Relaxed structures from a DFT study of B on Mg's site next to B on Mg's site in MgO (Fm-3m)

They can include metastable forms, forms that only their symmetry keeps from distorting, and reference structures, such as a clean host or a free molecule. Many lattices were held, and may come from another functional. Learned potentials proposed many of the starting structures, and made any amorphous part.

A supercell with the defect (2 B, 37 Mg and 39 O atoms), relaxed in HSE06:
78
Lattice="-6.3057 4.2038 -6.3057 4.2038 6.3057 -6.3057 6.3057 -4.2038 -6.3057" pbc="T T T"
O 4.075 6.198 -16.932
Mg 2.087 4.226 -14.705
O 4.219 4.21 -14.688
Mg 6.339 4.187 -14.705
O 2.109 6.303 -14.691
Mg 4.201 6.301 -14.669
O 0.141 1.979 -12.718
Mg -0.118 8.46 -12.693
O 4.211 2.093 -12.618
Mg 6.265 2.093 -12.595
Mg 2.191 2.203 -12.628
O 2.082 4.24 -12.619
Mg 4.22 4.22 -12.618
O 6.355 4.169 -12.616
Mg 0.011 4.274 -12.627
Mg 2.091 6.334 -12.606
O -0.043 6.364 -12.604
O 8.548 1.965 -12.464
B 10.071 1.616 -12.137
O 0.006 4.19 -10.56
O 4.201 4.224 -10.634
Mg 2.09 -0.001 -10.521
O 4.168 -0.01 -10.542
Mg 6.281 0.015 -10.51
O 8.35 -0.021 -10.46
O -2.06 2.079 -10.543
Mg 0.014 2.09 -10.531
O 2.084 2.082 -10.528
O 6.281 2.109 -10.501
Mg -2.082 4.188 -10.535
Mg 6.24 4.205 -10.455
O -2.088 6.287 -10.514
Mg 0.018 6.314 -10.503
O 2.135 6.314 -10.477
Mg 4.224 6.263 -10.51
O -0.013 8.43 -10.525
Mg 8.314 2.087 -10.412
Mg 4.191 2.174 -10.429
Mg 2.164 4.216 -10.442
Mg -2.126 8.323 -10.389
Mg 6.336 -1.984 -8.492
Mg -4.142 4.171 -8.493
O 4.229 -2.126 -8.384
O 2.067 -0.025 -8.431
Mg 4.186 -0.014 -8.411
O 6.295 0.022 -8.399
O 4.183 1.977 -8.383
Mg -2.082 2.098 -8.406
O -0.003 2.065 -8.435
Mg 2.153 2.155 -8.415
Mg 6.21 2.192 -8.392
O -2.07 4.214 -8.42
Mg -0.003 4.205 -8.431
O 1.979 4.206 -8.392
O 6.434 4.232 -8.409
Mg 2.225 6.223 -8.366
Mg -2.087 6.295 -8.404
O 0.023 6.317 -8.386
O -4.145 6.357 -8.434
B -5.861 4.674 -6.791
O -4.337 4.348 -6.442
Mg 4.23 -2.134 -6.299
O 0.007 0.018 -6.311
Mg 2.115 -0.017 -6.314
O 4.231 -0.045 -6.302
O -2.12 2.134 -6.297
Mg -0.008 2.093 -6.306
O 2.108 2.086 -6.301
Mg 4.178 2.11 -6.347
Mg 2.047 4.123 -6.343
Mg -2.074 4.213 -6.315
O -0.015 4.204 -6.295
O 4.053 4.369 -6.037
O 2.108 0 -4.221
Mg -2.114 2.096 -4.213
O -0.006 2.099 -4.219
Mg 2.102 2.107 -4.2
O 0.157 0.265 -1.936

A supercell with the defect (2 B, 37 Mg and 39 O atoms), relaxed in PBEsol:
78
Lattice="-6.3057 4.2038 -6.3057 4.2038 6.3057 -6.3057 6.3057 -4.2038 -6.3057" pbc="T T T"
O 4.078 6.2 -16.928
Mg 2.088 4.226 -14.704
O 4.219 4.209 -14.686
Mg 6.339 4.187 -14.706
O 2.108 6.304 -14.689
Mg 4.2 6.301 -14.671
O 0.137 1.985 -12.717
Mg -0.118 8.461 -12.692
O 4.213 2.095 -12.615
Mg 6.27 2.092 -12.595
Mg 2.192 2.204 -12.625
O 2.083 4.241 -12.617
Mg 4.221 4.221 -12.617
O 6.355 4.17 -12.615
Mg 0.01 4.272 -12.628
Mg 2.091 6.334 -12.603
O -0.041 6.364 -12.602
O 8.543 1.968 -12.467
B 10.07 1.614 -12.139
O 0.006 4.189 -10.558
O 4.202 4.224 -10.628
Mg 2.087 0 -10.524
O 4.168 -0.009 -10.541
Mg 6.28 0.016 -10.511
O 8.354 -0.019 -10.464
O -2.062 2.078 -10.541
Mg 0.013 2.089 -10.532
O 2.083 2.082 -10.529
O 6.281 2.108 -10.502
Mg -2.082 4.188 -10.536
Mg 6.241 4.205 -10.456
O -2.088 6.286 -10.513
Mg 0.019 6.312 -10.503
O 2.134 6.315 -10.476
Mg 4.224 6.263 -10.502
O -0.015 8.429 -10.526
Mg 8.313 2.088 -10.411
Mg 4.192 2.174 -10.429
Mg 2.164 4.216 -10.442
Mg -2.125 8.322 -10.389
Mg 6.335 -1.983 -8.494
Mg -4.14 4.172 -8.495
O 4.23 -2.127 -8.386
O 2.067 -0.023 -8.432
Mg 4.186 -0.013 -8.411
O 6.296 0.026 -8.401
O 4.183 1.983 -8.383
Mg -2.082 2.099 -8.405
O -0.002 2.066 -8.435
Mg 2.153 2.153 -8.416
Mg 6.212 2.191 -8.392
O -2.07 4.213 -8.42
Mg -0.003 4.203 -8.431
O 1.985 4.205 -8.39
O 6.429 4.233 -8.41
Mg 2.225 6.223 -8.365
Mg -2.085 6.295 -8.402
O 0.026 6.316 -8.386
O -4.148 6.354 -8.432
B -5.861 4.674 -6.794
O -4.333 4.346 -6.439
Mg 4.232 -2.136 -6.3
O 0.006 0.017 -6.31
Mg 2.115 -0.016 -6.314
O 4.231 -0.045 -6.303
O -2.123 2.134 -6.297
Mg -0.009 2.091 -6.307
O 2.106 2.083 -6.301
Mg 4.179 2.116 -6.347
Mg 2.045 4.121 -6.343
Mg -2.078 4.214 -6.315
O -0.016 4.202 -6.297
O 4.055 4.363 -6.044
O 2.11 0.001 -4.223
Mg -2.115 2.096 -4.213
O -0.007 2.1 -4.22
Mg 2.102 2.105 -4.202
O 0.155 0.258 -1.944

A supercell with the defect (2 B, 37 Mg and 39 O atoms), relaxed in RPBE:
78
Lattice="-6.3057 4.2038 -6.3057 4.2038 6.3057 -6.3057 6.3057 -4.2038 -6.3057" pbc="T T T"
O 4.083 6.202 -16.924
Mg 2.089 4.226 -14.703
O 4.219 4.209 -14.686
Mg 6.339 4.188 -14.706
O 2.106 6.304 -14.689
Mg 4.2 6.301 -14.673
O 0.13 1.989 -12.716
Mg -0.117 8.461 -12.692
O 4.214 2.096 -12.613
Mg 6.275 2.092 -12.595
Mg 2.191 2.204 -12.624
O 2.084 4.24 -12.614
Mg 4.221 4.222 -12.611
O 6.355 4.171 -12.614
Mg 0.009 4.27 -12.627
Mg 2.091 6.335 -12.6
O -0.04 6.364 -12.601
O 8.535 1.972 -12.474
O 0.008 4.188 -10.557
O 4.202 4.225 -10.614
Mg 2.085 0 -10.527
O 4.168 -0.007 -10.539
Mg 6.279 0.015 -10.512
O 8.356 -0.02 -10.466
O -2.064 2.078 -10.54
Mg 0.012 2.088 -10.533
O 2.082 2.081 -10.53
O 6.282 2.108 -10.503
Mg -2.082 4.188 -10.536
Mg 6.242 4.205 -10.456
O -2.087 6.286 -10.514
Mg 0.021 6.311 -10.502
O 2.133 6.315 -10.475
Mg 4.224 6.262 -10.495
O -0.016 8.429 -10.527
Mg 8.314 2.089 -10.413
Mg 4.192 2.175 -10.428
Mg 2.165 4.215 -10.44
Mg -2.124 8.321 -10.391
Mg 6.334 -1.983 -8.494
Mg -4.14 4.171 -8.495
O 4.23 -2.127 -8.387
O 2.067 -0.021 -8.432
Mg 4.185 -0.008 -8.411
O 6.296 0.028 -8.401
O 4.184 1.995 -8.382
Mg -2.086 2.099 -8.405
O -0.001 2.067 -8.436
Mg 2.153 2.153 -8.416
Mg 6.213 2.192 -8.392
O -2.07 4.213 -8.42
Mg 0.001 4.201 -8.431
O 1.997 4.205 -8.39
O 6.417 4.234 -8.409
Mg 2.224 6.222 -8.365
Mg -2.083 6.296 -8.402
O 0.029 6.315 -8.386
O -4.149 6.352 -8.431
B -5.864 4.668 -6.797
O -4.326 4.341 -6.434
Mg 4.233 -2.136 -6.302
O 0.005 0.016 -6.308
Mg 2.115 -0.016 -6.315
O 4.231 -0.043 -6.304
O -2.126 2.134 -6.297
Mg -0.01 2.091 -6.308
O 2.106 2.082 -6.302
Mg 4.18 2.121 -6.349
Mg 2.045 4.119 -6.345
Mg -2.081 4.215 -6.315
O -0.016 4.201 -6.298
O 4.059 4.357 -6.058
B 3.767 5.814 -5.84
O 2.111 0.001 -4.223
Mg -2.116 2.097 -4.212
O -0.007 2.099 -4.22
Mg 2.102 2.103 -4.204
O 0.15 0.246 -1.95

A supercell with the defect (2 B, 37 Mg and 39 O atoms), relaxed in r2SCAN:
78
Lattice="-6.3057 4.2038 -6.3057 4.2038 6.3057 -6.3057 6.3057 -4.2038 -6.3057" pbc="T T T"
O 4.081 6.199 -16.923
Mg 2.088 4.226 -14.704
O 4.218 4.21 -14.688
Mg 6.338 4.188 -14.705
O 2.109 6.303 -14.691
Mg 4.201 6.302 -14.67
O 0.136 1.988 -12.717
Mg -0.109 8.457 -12.692
O 4.212 2.095 -12.618
Mg 6.267 2.093 -12.594
Mg 2.19 2.201 -12.626
O 2.083 4.239 -12.619
Mg 4.22 4.22 -12.618
O 6.353 4.171 -12.616
Mg 0.01 4.272 -12.627
Mg 2.092 6.333 -12.605
O -0.042 6.363 -12.604
O 8.534 1.968 -12.47
O 0.005 4.19 -10.558
O 4.202 4.224 -10.633
Mg 2.091 -0.001 -10.52
O 4.17 -0.01 -10.54
Mg 6.281 0.016 -10.509
O 8.352 -0.019 -10.461
O -2.06 2.078 -10.542
Mg 0.014 2.091 -10.53
O 2.084 2.082 -10.528
O 6.281 2.109 -10.501
Mg -2.082 4.189 -10.536
Mg 6.24 4.204 -10.455
O -2.089 6.289 -10.513
Mg 0.017 6.313 -10.504
O 2.134 6.314 -10.477
Mg 4.224 6.263 -10.507
O -0.014 8.429 -10.525
Mg 8.316 2.088 -10.414
Mg 4.192 2.174 -10.429
Mg 2.165 4.216 -10.442
Mg -2.124 8.323 -10.387
Mg 6.335 -1.982 -8.492
Mg -4.139 4.17 -8.493
O 4.229 -2.126 -8.385
O 2.068 -0.024 -8.43
Mg 4.187 -0.013 -8.41
O 6.296 0.023 -8.4
O 4.183 1.978 -8.383
Mg -2.081 2.098 -8.406
O -0.002 2.067 -8.434
Mg 2.153 2.155 -8.415
Mg 6.211 2.192 -8.393
O -2.07 4.214 -8.421
Mg -0.004 4.204 -8.431
O 1.979 4.206 -8.391
O 6.434 4.232 -8.409
Mg 2.217 6.224 -8.368
Mg -2.087 6.296 -8.403
O 0.022 6.316 -8.387
O -4.147 6.356 -8.433
B -5.867 4.668 -6.798
O -4.324 4.343 -6.439
Mg 4.227 -2.133 -6.299
O 0.007 0.017 -6.311
Mg 2.114 -0.015 -6.313
O 4.229 -0.043 -6.302
O -2.119 2.132 -6.297
Mg -0.008 2.092 -6.305
O 2.106 2.086 -6.301
Mg 4.178 2.114 -6.348
Mg 2.043 4.123 -6.344
Mg -2.076 4.214 -6.314
O -0.017 4.203 -6.295
O 4.053 4.361 -6.04
B 3.771 5.812 -5.839
O 2.109 0.001 -4.221
Mg -2.113 2.096 -4.213
O -0.006 2.1 -4.217
Mg 2.102 2.106 -4.2
O 0.157 0.262 -1.944
